Relaxed structures from a DFT study of these cases:
- an O vacancy with added 2 H near the interface of amorphous HfO2 on amorphous InGa3Zn2O8
- an O vacancy near the interface of amorphous HfO2 on amorphous InGa3Zn2O8

They can include metastable forms and reference structures, such as a clean host or a free molecule. Learned potentials proposed many of the starting structures, and made any amorphous part.

A periodic cell (Ga30H2Hf40In10O159Zn20, charge +1, net moment 1 μB), relaxed in HSE06:
261
Lattice="11 0 0 0 11 0 0 0 25.96" pbc="T T T"
Ga 0.868 4.837 0.197
O 0.639 1.323 0.376
Ga 1.819 9.329 0.558
O 4.308 10.975 0.65
O 4.526 5.731 0.707
O 0.609 7.968 0.775
O 3.472 8.451 0.899
Zn 4.763 1.878 1.008
O 10.267 5.814 0.951
In 9.742 2.419 1.096
O 7.692 9.964 1.308
Zn 7.279 0.844 1.718
O 1.833 5.478 1.68
O 7.191 5.844 1.702
Zn 7.09 7.953 1.784
In 9.761 9.822 1.852
O 0.998 10.329 1.922
Ga 1.387 1.265 2.14
O 6.231 2.59 2.136
Zn 5.738 4.554 2.122
Ga 4.502 9.761 2.093
O 3.14 1.999 2.18
Ga 0.508 6.744 2.272
O 9.056 7.788 2.313
O 0.577 3 2.394
In 3.46 6.752 2.443
O 9.326 0.856 2.482
O 8.884 3.693 2.537
Ga 8.902 5.57 2.527
Zn 2.619 3.816 2.698
O 5.22 8.058 2.84
O 5.75 0.03 3.006
O 1.703 7.834 3.145
O 4.229 4.895 3.352
O 3.308 10.141 3.44
O 10.591 5.756 3.55
Zn 7.574 2.81 3.64
Zn 4.014 0.974 3.708
Ga 1.48 9.64 3.723
Ga 0.166 4.034 3.901
O 10.287 9.624 3.991
O 1.157 0.725 4.068
O 8.177 6.039 4.268
In 10.075 0.766 4.522
In 9.04 7.939 4.478
Ga 6.722 10.627 4.491
O 1.901 4.242 4.563
Ga 5.436 7.862 4.689
O 7.087 8.859 4.663
O 3.462 6.881 4.858
O 8.007 0.937 4.958
O 10.221 2.936 5.038
O 6.577 3.553 5.061
Ga 3.464 5.038 5.143
O 3.684 1.877 5.309
Ga 7.204 5.173 5.517
O 1.605 9.309 5.587
O 5.886 6.417 5.69
O 5.89 0.16 6.043
In 1.891 1.187 6.04
Zn 5.064 2.868 6.145
Ga 2.744 8.013 6.094
O 4.55 8.673 6.325
O 9.702 7.87 6.45
O 10.79 0.291 6.577
Zn 10.996 9.287 6.68
Ga 7.465 1.044 6.797
Ga 10.419 3.326 6.815
O 4.067 4.499 6.817
Ga 4.708 10.338 7.15
O 7.929 5.153 7.24
O 1.045 2.616 7.319
O 10.514 5.084 7.312
Zn 5.631 7.217 7.375
O 3.006 10.991 7.462
O 9.076 2.245 7.605
O 6.307 2.277 7.566
Ga 9.135 6.548 7.584
O 2.01 7.401 7.671
O 8.299 10.697 7.852
Zn 0.99 5.802 8.156
Ga 9.93 0.553 8.262
O 7.353 7.569 8.298
In 7.668 3.576 8.635
Ga 4.175 4.634 8.737
O 0.333 9.809 8.701
O 5.739 10.271 8.668
O 4.501 6.639 8.844
Ga 7.429 9.348 8.863
Ga 2.138 10.353 8.964
Zn 1.694 2.61 9.053
O 3.712 2.853 9.15
Zn 5.411 1.577 9.163
O 10.137 6.886 9.214
Ga 2.814 7.377 9.402
O 5.988 4.606 9.555
O 2.354 5.449 9.575
O 3.396 9.161 9.612
O 1.849 0.756 10.082
O 9.86 0.917 10.116
O 7.112 2.085 10.109
In 6.235 6.63 10.123
Ga 10.705 8.663 10.061
O 8.9 9.195 10.217
O 8.969 4.025 10.387
Ga 9.627 5.732 10.552
O 1.331 7.811 10.588
O 6.417 8.768 10.552
Ga 4.85 9.88 10.611
O 4.788 0.696 10.726
O 1.08 3.19 10.779
Ga 8.26 1.012 11.031
In 3.29 1.984 11.179
O 8.046 6.394 11.23
Zn 0.399 0.401 11.336
Ga 1.843 4.818 11.38
Zn 7.212 3.534 11.51
O 3.519 4.013 11.681
O 10.991 5.418 11.707
Ga 7.86 9.031 11.74
O 5.053 6.668 11.853
O 0.068 9.559 11.909
In 10.268 3.148 12.033
H 7.93 6.777 12.144
O 7.555 10.767 12.242
O 4.567 9.448 12.382
O 8.325 2.147 12.531
Ga 4.693 5.053 12.515
Ga 1.249 8.077 12.457
O 2.15 6.379 12.828
O 0.057 1.439 12.924
O 2.901 1.057 12.993
O 6.225 4.163 12.963
Zn 5.62 8.052 13.145
O 7.638 7.904 13.177
O 1.353 3.902 13.362
O 10.665 7.574 13.521
Zn 3.489 10.3 13.622
O 9.768 4.279 13.849
Hf 0.259 5.646 13.818
Zn 10.284 9.557 13.789
Hf 7.409 0.832 14.1
Hf 1.618 2.113 14.056
O 2.215 8.655 14.05
O 4.287 5.245 14.382
O 5.775 2.08 14.742
Hf 3.2 6.942 14.712
Zn 8.421 6.866 14.684
O 8.869 10.624 14.695
Hf 5.778 4.067 15.021
O 4.97 7.929 14.969
O 0.414 10.55 15.091
O 8.53 2.111 15.317
O 6.094 10.64 15.275
O 7.45 5.113 15.401
O 1.547 5.856 15.367
H 9.869 6.03 15.42
O 3.099 2.544 15.531
O 3.284 10.642 15.546
O 0.503 2.093 15.766
Hf 9.196 3.964 15.804
Hf 9.992 0.756 16.026
Hf 4.611 1.045 16.122
O 7.913 7.893 16.194
Hf 1.662 9.464 16.168
Hf 6.142 8.906 16.482
O 2.748 7.66 16.648
O 10.976 8.029 16.736
O 10.992 4.253 16.908
O 5.557 3.997 17.03
Hf 1.862 2.994 17.158
Hf 0.902 6.306 17.247
O 10.054 10.392 17.51
O 5.942 1.212 17.622
O 8.476 4.354 17.631
O 5.489 7.19 17.591
O 9.601 1.907 17.784
Hf 9.147 8.493 17.771
O 3.509 1.9 17.903
Hf 6.851 5.647 17.888
O 7.472 9.691 17.923
O 2.118 10.135 17.915
O 4.925 9.704 17.959
O 2.243 4.813 18.054
Hf 3.727 8.058 18.511
O 1.055 1.823 18.577
O 8.259 6.861 18.713
Hf 5.3 2.85 18.823
Hf 10.097 3.698 18.875
O 10.796 5.749 18.911
O 1.695 7.468 18.984
Hf 10.099 0.499 19.209
Hf 2.681 0.522 19.346
Hf 6.431 10.953 19.254
O 6.093 4.773 19.459
O 10.179 8.406 19.546
O 3.859 6.446 19.742
O 6.934 2.099 19.79
O 4.64 0.943 19.993
Hf 1.817 5.595 20.02
O 3.252 9.42 20.107
O 8.415 10.819 20.105
O 8.85 4.531 20.191
O 0.764 10.813 20.168
O 0.737 3.902 20.331
O 9.857 2.136 20.427
O 4.21 3.45 20.449
Hf 9.495 6.494 20.46
Hf 0.967 8.796 20.552
O 6.178 9.765 20.951
O 2.366 1.628 21.138
Hf 7.651 3.256 21.294
Hf 4.77 5.309 21.256
O 0.459 6.782 21.27
O 8.106 7.692 21.323
Hf 0.547 2.283 21.555
O 2.682 5.572 21.814
Hf 8.158 9.632 21.811
Hf 4.39 9.049 21.893
O 10.338 9.464 21.936
Hf 4.222 2.012 22.025
O 6.677 4.897 21.992
O 5.333 7.187 22.021
O 2.299 8.436 22.16
O 9.169 5.681 22.422
O 6.249 2.144 22.483
O 4.23 10.964 22.521
O 8.719 2.818 22.939
O 4.278 3.965 22.924
Hf 7.276 6.678 22.947
O 0.474 3.471 23.131
Hf 1.647 6.769 23.124
O 0.45 0.929 23.23
O 7.268 8.7 23.488
O 8.727 10.74 23.489
Hf 10.708 10.139 23.77
Hf 9.651 4.397 23.9
O 3.172 1.704 24.019
O 0.321 8.183 23.97
O 4.305 8.923 24.012
Hf 7.101 2.193 24.41
O 3.129 6.37 24.415
O 0.324 5.78 24.522
O 5.82 5.963 24.454
Hf 3.929 10.856 24.567
O 6.085 0.297 24.659
Hf 1.274 2.186 24.675
O 8.531 6.484 24.692
Hf 4.157 4.485 24.821
O 1.925 10.265 24.953
O 8.032 3.902 25.066
Hf 7.524 9.967 25.152
O 5.421 2.987 25.403
Hf 10.198 7.349 25.421
Hf 4.669 7.455 25.366
O 10.677 3.484 25.531
O 2.336 3.822 25.467
O 9.629 9.396 25.525
Zn 7.212 5.466 25.806
O 8.214 1.257 25.865
O 6.338 8.368 25.942

A periodic cell (Ga30H2Hf40In10O159Zn20), relaxed in HSE06:
261
Lattice="11 0 0 0 11 0 0 0 25.96" pbc="T T T"
O 6.251 8.403 0.004
Ga 0.868 4.829 0.159
O 0.65 1.341 0.409
Ga 1.792 9.366 0.57
O 4.505 5.736 0.738
O 4.304 10.987 0.663
O 10.276 5.838 0.921
O 0.445 8.123 0.861
O 3.424 8.457 0.907
Zn 4.778 1.885 1.007
In 9.766 2.444 1.115
O 7.729 9.963 1.264
O 1.821 5.516 1.639
Zn 7.309 0.844 1.683
O 7.18 5.847 1.697
Zn 7.071 7.969 1.766
In 9.787 9.795 1.825
O 1.048 10.379 1.965
O 6.228 2.625 2.142
Zn 5.7 4.579 2.085
Ga 4.498 9.779 2.095
Ga 1.409 1.296 2.158
O 3.158 2.031 2.194
Ga 0.505 6.771 2.249
O 0.592 3.034 2.4
O 8.994 7.777 2.357
O 9.345 0.855 2.473
Ga 8.884 5.627 2.545
In 3.458 6.768 2.452
O 8.911 3.736 2.559
Zn 2.613 3.85 2.703
O 5.212 8.085 2.852
O 5.778 0.057 2.976
O 1.715 7.852 3.13
O 4.214 4.923 3.372
O 10.589 5.801 3.534
O 3.344 10.169 3.48
Zn 7.551 2.881 3.624
Zn 4.044 1.012 3.72
Ga 1.509 9.657 3.733
Ga 0.142 4.075 3.89
O 10.275 9.644 3.973
O 1.162 0.77 4.09
O 8.187 6.059 4.309
In 10.074 0.791 4.51
In 9.021 7.976 4.502
Ga 6.728 10.672 4.479
O 1.879 4.291 4.562
Ga 5.415 7.905 4.709
O 7.07 8.905 4.687
O 8.011 0.982 4.946
O 3.46 6.92 4.877
O 10.236 2.978 5.05
O 6.591 3.594 5.086
Ga 3.439 5.076 5.16
O 3.672 1.981 5.28
Ga 7.2 5.217 5.56
O 1.589 9.309 5.58
O 5.885 6.468 5.71
O 5.846 0.261 5.979
In 1.88 1.304 6.025
Ga 2.734 8.034 6.124
Zn 5.051 2.938 6.168
O 4.538 8.726 6.33
O 9.709 7.921 6.456
O 10.784 0.349 6.56
Zn 10.997 9.34 6.691
Ga 7.438 1.129 6.771
Ga 10.412 3.422 6.821
O 4.051 4.559 6.832
Ga 4.687 10.414 7.106
O 1.017 2.667 7.337
O 7.916 5.223 7.283
O 10.5 5.164 7.337
O 2.98 0.066 7.402
Zn 5.643 7.266 7.404
O 9.066 2.344 7.595
O 6.308 2.356 7.565
Ga 9.099 6.648 7.636
O 1.997 7.433 7.686
O 8.291 10.789 7.791
Ga 9.91 0.648 8.225
O 7.381 7.685 8.225
Zn 0.891 5.905 8.326
O 5.751 10.439 8.589
In 7.66 3.647 8.685
O 0.344 9.867 8.672
Ga 4.149 4.697 8.778
Ga 7.412 9.451 8.842
O 4.516 6.703 8.866
Ga 2.133 10.424 8.923
Zn 1.703 2.705 9.06
O 3.716 2.892 9.126
Zn 5.459 1.577 9.16
O 10.155 6.954 9.246
Ga 2.825 7.435 9.404
O 3.418 9.236 9.495
O 5.962 4.667 9.551
O 2.36 5.505 9.608
O 1.873 0.818 10.057
O 9.902 1.024 10.06
O 7.159 2.096 10.097
Ga 10.686 8.758 10.057
O 8.88 9.383 10.143
In 6.259 6.668 10.18
O 8.815 4.226 10.459
O 6.337 8.858 10.454
O 1.355 7.89 10.562
Ga 4.802 9.934 10.605
O 4.808 0.744 10.739
Ga 9.474 5.939 10.703
O 1.049 3.289 10.751
Ga 8.301 0.971 11.006
In 3.314 2.037 11.168
O 8.063 6.938 11.175
Zn 0.415 0.449 11.303
Ga 1.84 4.864 11.488
Zn 7.233 3.478 11.578
O 3.561 4.053 11.638
Ga 7.833 8.862 11.658
O 10.867 5.432 11.763
O 0.059 9.602 11.839
O 5.051 6.693 11.876
In 10.273 3.193 12.034
O 7.566 10.748 12.163
O 4.332 9.434 12.301
Ga 1.29 8.1 12.445
O 8.407 2.129 12.495
Ga 4.734 5.065 12.525
O 2.146 6.398 12.777
O 0.128 1.473 12.886
O 2.919 1.146 12.995
O 6.238 4.145 12.994
Zn 5.509 8.172 13.132
O 1.38 3.997 13.283
O 7.412 8.388 13.366
H 9.022 5.947 13.525
O 10.787 7.676 13.539
Zn 3.393 10.347 13.619
Zn 10.255 9.546 13.731
Hf 0.071 5.677 13.863
Hf 1.631 2.221 14.033
Hf 7.411 0.705 14.063
O 9.959 3.979 14.058
O 2.247 8.642 14.064
O 4.284 5.202 14.374
Zn 8.253 6.99 14.396
O 5.78 2 14.698
Hf 3.162 6.873 14.681
O 8.886 10.559 14.682
Hf 5.731 3.969 15.048
O 4.913 7.883 14.966
O 0.41 10.465 15.068
O 8.51 1.989 15.333
O 1.519 5.768 15.316
O 6.085 10.575 15.257
O 3.145 2.564 15.523
O 3.257 10.631 15.548
O 7.403 4.921 15.587
H 10.092 5.83 15.728
O 0.587 1.978 15.764
Hf 9.179 3.832 15.89
Hf 10.019 0.681 15.998
Hf 4.622 0.984 16.097
Hf 1.643 9.373 16.141
O 7.911 7.719 16.151
Hf 6.156 8.794 16.416
O 2.724 7.565 16.624
O 10.996 7.974 16.736
O 0.02 4.06 17.011
O 5.471 3.901 17.055
Hf 1.882 2.902 17.168
Hf 0.817 6.165 17.166
O 10.063 10.303 17.477
O 5.968 1.147 17.599
O 5.497 7.107 17.561
Hf 9.147 8.386 17.712
O 9.633 1.82 17.771
O 8.5 4.241 17.768
Hf 6.88 5.549 17.817
O 3.523 1.787 17.884
O 4.95 9.626 17.915
O 7.492 9.597 17.855
O 2.153 9.998 17.914
O 2.236 4.756 18.027
Hf 3.723 7.991 18.453
O 1.09 1.7 18.594
O 8.261 6.775 18.705
Hf 5.307 2.768 18.815
Hf 10.123 3.604 18.918
O 10.794 5.672 18.928
O 1.69 7.407 18.984
Hf 10.119 0.399 19.174
Hf 6.437 10.861 19.179
Hf 2.707 0.413 19.318
O 6.149 4.672 19.454
O 10.162 8.337 19.52
O 3.868 6.363 19.685
O 6.947 2.029 19.785
O 4.66 0.875 19.973
Hf 1.822 5.539 19.97
O 8.407 10.74 20.05
O 3.295 9.345 20.089
O 0.777 10.72 20.167
O 0.792 3.815 20.335
O 8.934 4.464 20.319
O 9.906 2.024 20.411
O 4.212 3.391 20.438
Hf 9.482 6.455 20.461
Hf 0.97 8.71 20.495
O 6.163 9.7 20.89
O 2.4 1.509 21.133
Hf 4.769 5.271 21.209
Hf 7.594 3.237 21.259
O 0.441 6.726 21.272
O 8.076 7.645 21.321
Hf 0.591 2.181 21.514
O 2.691 5.554 21.78
Hf 8.12 9.595 21.763
Hf 4.4 9.011 21.872
O 10.29 9.393 21.916
Hf 4.233 1.961 22.005
O 6.663 4.886 21.999
O 5.298 7.144 22.007
O 2.294 8.405 22.129
O 6.24 2.123 22.498
O 9.149 5.724 22.534
O 4.285 10.926 22.533
O 8.714 2.757 22.884
O 4.265 3.93 22.908
Hf 7.239 6.673 22.964
O 0.514 3.39 23.102
Hf 1.649 6.748 23.084
O 0.445 0.882 23.232
O 7.119 8.725 23.417
O 8.684 10.705 23.447
Hf 10.668 10.103 23.718
Hf 9.714 4.284 23.796
O 3.189 1.673 24.01
O 0.381 8.186 23.991
O 4.25 8.891 24.016
Hf 7.11 2.216 24.405
O 3.1 6.329 24.421
O 0.301 5.76 24.485
O 5.784 5.956 24.472
Hf 3.952 10.831 24.568
O 6.113 0.306 24.703
Hf 1.295 2.127 24.675
Hf 4.15 4.466 24.783
O 8.401 6.775 24.774
O 8.037 3.994 24.94
O 1.944 10.312 24.982
Hf 7.505 9.9 25.099
O 5.435 3.001 25.409
Hf 10.192 7.337 25.383
Hf 4.617 7.437 25.373
O 10.679 3.471 25.508
O 2.333 3.792 25.456
O 9.611 9.412 25.465
Zn 7.249 5.511 25.791
O 8.237 1.379 25.892

A periodic cell (Ga30H2Hf40In10O159Zn20, charge +1, net moment 1 μB), relaxed in HSE06:
261
Lattice="11 0 0 0 11 0 0 0 25.96" pbc="T T T"
Ga 0.869 4.867 0.197
O 0.649 1.353 0.372
O 4.298 0.003 0.644
Ga 1.821 9.36 0.557
O 4.527 5.762 0.709
O 0.608 8.001 0.775
O 10.271 5.841 0.945
O 3.471 8.48 0.903
Zn 4.767 1.903 1.01
In 9.752 2.45 1.101
O 7.702 9.994 1.307
Zn 7.289 0.875 1.716
O 1.837 5.508 1.678
O 7.191 5.873 1.707
Zn 7.091 7.984 1.792
In 9.768 9.848 1.854
O 1.001 10.358 1.918
Ga 1.392 1.292 2.141
O 6.235 2.616 2.133
Zn 5.744 4.58 2.137
Ga 4.5 9.787 2.092
O 3.144 2.03 2.179
Ga 0.51 6.772 2.269
O 9.057 7.814 2.318
O 0.581 3.03 2.388
O 9.335 0.884 2.477
O 8.883 3.722 2.534
Ga 8.899 5.599 2.536
In 3.463 6.78 2.455
Zn 2.627 3.846 2.703
O 5.22 8.085 2.851
O 5.752 0.053 2.987
O 1.702 7.863 3.146
O 4.232 4.925 3.359
O 3.308 10.172 3.438
O 10.591 5.784 3.545
Zn 7.582 2.83 3.643
Zn 4.023 1.001 3.705
Ga 1.48 9.666 3.726
Ga 0.171 4.063 3.897
O 10.294 9.653 3.99
O 1.155 0.748 4.061
O 8.177 6.065 4.279
In 10.074 0.794 4.526
In 9.053 7.961 4.486
Ga 6.725 10.645 4.471
O 1.905 4.279 4.558
Ga 5.446 7.882 4.705
O 7.096 8.881 4.66
O 7.998 0.975 4.932
O 3.457 6.909 4.867
O 10.226 2.962 5.029
O 6.574 3.581 5.051
Ga 3.465 5.068 5.156
O 3.676 1.909 5.298
Ga 7.205 5.193 5.528
O 1.619 9.345 5.593
O 5.874 6.426 5.697
O 5.869 0.191 6.004
In 1.894 1.189 6.029
Zn 5.06 2.893 6.135
Ga 2.754 8.044 6.108
O 4.565 8.687 6.345
O 9.735 7.886 6.443
O 10.797 0.32 6.58
Zn 0.004 9.319 6.691
Ga 7.434 1.078 6.766
Ga 10.447 3.372 6.803
O 4.068 4.515 6.831
Ga 4.713 10.364 7.141
O 1.068 2.641 7.289
O 10.51 5.127 7.282
O 7.913 5.173 7.259
Zn 5.643 7.205 7.404
O 3.015 0.021 7.471
O 6.3 2.311 7.553
O 9.099 2.303 7.595
Ga 9.105 6.596 7.592
O 2.05 7.432 7.696
O 8.299 10.745 7.778
Ga 9.902 0.616 8.242
Zn 0.948 5.881 8.168
O 7.389 7.615 8.215
In 7.682 3.577 8.635
O 5.76 10.373 8.648
Ga 4.184 4.625 8.748
O 0.373 9.79 8.692
Ga 7.428 9.387 8.802
O 4.546 6.61 8.895
Zn 1.758 2.54 9.001
Ga 2.162 10.334 8.965
Zn 5.421 1.53 9.164
O 3.734 2.842 9.184
O 10.19 6.882 9.204
Ga 2.852 7.392 9.428
O 2.36 5.47 9.55
O 5.999 4.55 9.626
O 3.452 9.171 9.6
O 7.178 1.963 10.028
Ga 10.695 8.63 10.008
O 1.843 0.709 10.112
O 9.874 0.979 10.105
O 8.901 9.291 10.076
In 6.278 6.575 10.198
O 8.878 4.11 10.444
O 6.377 8.749 10.474
Ga 9.55 5.832 10.625
O 1.372 7.849 10.63
O 1.09 3.183 10.685
Ga 4.872 9.893 10.65
O 4.8 0.717 10.791
Ga 8.247 0.841 11.03
In 3.252 1.97 11.232
O 8.124 6.784 11.19
Zn 0.357 0.231 11.305
Ga 1.808 4.816 11.272
Zn 7.052 3.355 11.431
Ga 7.91 8.707 11.581
O 3.445 4.021 11.732
O 0.001 5.401 11.672
In 10.256 3.034 11.773
O 5.101 6.671 11.941
O 10.876 9.418 11.923
O 7.676 10.554 12.224
O 4.59 9.441 12.411
O 8.178 2.035 12.506
Ga 4.651 5.053 12.55
Ga 1.148 8.041 12.511
O 10.908 1.359 12.784
O 6.187 4.113 12.9
O 2.119 6.339 12.885
O 2.764 0.963 12.977
Zn 5.708 8.111 13.188
O 1.176 3.726 13.389
O 7.746 8.184 13.398
H 8.674 4.438 13.495
O 9.594 4.176 13.633
O 10.604 7.422 13.584
Zn 9.682 9.186 13.613
Zn 3.455 10.26 13.614
Hf 0.327 5.511 13.804
Hf 7.407 0.736 14.058
Hf 1.385 1.868 14.086
O 2.132 8.641 14.078
O 4.332 5.21 14.437
Zn 8.236 6.779 14.63
O 5.691 2.029 14.71
Hf 3.206 6.926 14.732
O 8.939 10.576 14.72
Hf 5.873 4.013 14.974
O 4.99 7.889 14.984
O 0.677 0.014 15.201
O 7.618 4.98 15.165
O 8.417 2.045 15.312
O 6.117 10.601 15.281
H 10.039 5.713 15.421
O 1.592 5.767 15.39
O 2.869 2.331 15.539
O 0.077 2.449 15.627
O 3.379 10.495 15.558
Hf 9.334 3.815 15.9
Hf 9.953 0.769 16.023
Hf 4.585 0.998 16.113
Hf 1.624 9.522 16.145
O 7.869 7.696 16.286
Hf 6.152 8.884 16.489
O 2.722 7.666 16.637
O 10.963 8.034 16.681
O 5.658 4.058 16.992
Hf 1.827 3.046 17.143
O 0.052 4.281 17.091
Hf 0.917 6.321 17.244
O 10.134 10.388 17.485
O 5.937 1.236 17.597
O 8.501 4.415 17.579
O 5.46 7.215 17.629
O 9.554 1.952 17.781
Hf 9.164 8.482 17.768
O 3.53 1.986 17.905
Hf 6.861 5.719 17.917
O 7.525 9.714 17.859
O 2.204 10.086 17.904
O 4.972 9.732 17.97
O 2.297 4.852 18.065
O 1.052 1.76 18.447
Hf 3.697 8.117 18.501
Hf 5.312 2.89 18.788
O 8.263 6.898 18.781
Hf 10.099 3.738 18.935
O 10.806 5.807 18.956
O 1.682 7.507 18.981
Hf 10.106 0.513 19.182
Hf 6.436 10.977 19.222
Hf 2.704 0.542 19.315
O 6.09 4.83 19.46
O 10.182 8.451 19.541
O 6.938 2.141 19.771
O 3.838 6.511 19.766
O 4.655 0.961 19.967
Hf 1.821 5.633 20.015
O 3.256 9.465 20.115
O 0.779 10.844 20.138
O 8.419 10.843 20.077
O 8.836 4.57 20.21
O 0.766 3.896 20.293
O 9.898 2.143 20.415
O 4.254 3.474 20.448
Hf 9.504 6.539 20.491
Hf 0.972 8.834 20.56
O 6.187 9.801 20.935
O 2.379 1.657 21.095
Hf 7.613 3.297 21.301
Hf 4.76 5.349 21.258
O 0.466 6.824 21.286
O 8.119 7.741 21.348
Hf 0.563 2.289 21.559
O 2.671 5.584 21.816
Hf 8.154 9.681 21.808
Hf 4.399 9.082 21.891
O 10.351 9.511 21.928
Hf 4.227 2.043 22.016
O 6.667 4.939 22.001
O 5.337 7.222 22.027
O 2.31 8.467 22.16
O 9.168 5.722 22.439
O 6.247 2.169 22.483
O 4.241 10.997 22.516
O 8.715 2.852 22.919
O 4.278 3.994 22.924
Hf 7.271 6.723 22.961
O 0.476 3.496 23.119
Hf 1.653 6.801 23.127
O 0.466 0.955 23.224
O 7.25 8.75 23.484
O 8.734 10.774 23.487
Hf 10.716 10.167 23.773
Hf 9.657 4.417 23.891
O 3.17 1.733 24.004
O 0.322 8.211 23.964
O 4.306 8.956 24.013
Hf 7.101 2.224 24.414
O 3.135 6.4 24.415
O 0.324 5.807 24.517
O 5.82 5.996 24.459
Hf 3.93 10.886 24.563
O 6.087 0.331 24.663
Hf 1.28 2.219 24.675
O 8.517 6.543 24.703
Hf 4.162 4.519 24.822
O 1.923 10.291 24.946
O 8.033 3.94 25.053
Hf 7.527 9.999 25.154
O 5.423 3.016 25.4
Hf 10.201 7.376 25.419
Hf 4.668 7.487 25.374
O 10.68 3.511 25.525
O 2.338 3.853 25.462
O 9.633 9.426 25.52
Zn 7.217 5.498 25.812
O 8.221 1.294 25.861
O 6.335 8.404 25.948
